Relaxed surfaces of AuP3S4Y8 (R-3m)

Miller indices refer to the conventional cell with roughly a = 7.9 Å, c = 19.3 Å. A slab's termination, or an adsorbate's site, needn't be the most stable one. Unless it was free, the lattice is the bulk crystal's, which may come from another functional.

A (01-12) slab (2 Au, 6 P, 8 S and 16 Y atoms), relaxed in r2SCAN with the first 16 atoms held:
32
Lattice="7.9925 0 0 0 7.9573 0 0 0 23.8196" pbc="T T F"
Y 4.04 3.979 10.446
Y 4.068 0 10.526
Y 7.984 0 10.531
S 2.016 1.989 10.488
P 6.012 1.989 10.488
Y 7.956 3.979 10.45
S 2.016 5.968 10.488
P 6.012 5.968 10.488
S 0.035 0 13.308
P 4.031 0 13.308
Y 2.017 1.946 13.327
Y 6.046 1.946 13.289
S 0.035 3.979 13.308
Au 4.031 3.979 13.308
Y 2.017 6.011 13.327
Y 6.046 6.011 13.289
Au 0.042 0 7.543
S 4.002 0 7.606
P 0.036 3.979 7.551
S 4.007 3.979 7.658
Y 2.038 2.048 7.809
Y 5.996 2.043 7.803
Y 2.038 5.909 7.809
Y 5.996 5.914 7.803
Y 0.089 0 16.018
Y 3.973 0 15.969
Y 0.091 3.979 15.971
Y 3.975 3.979 16.086
P 2.007 1.984 16.249
S 6.054 1.979 16.221
P 2.007 5.973 16.249
S 6.054 5.979 16.221
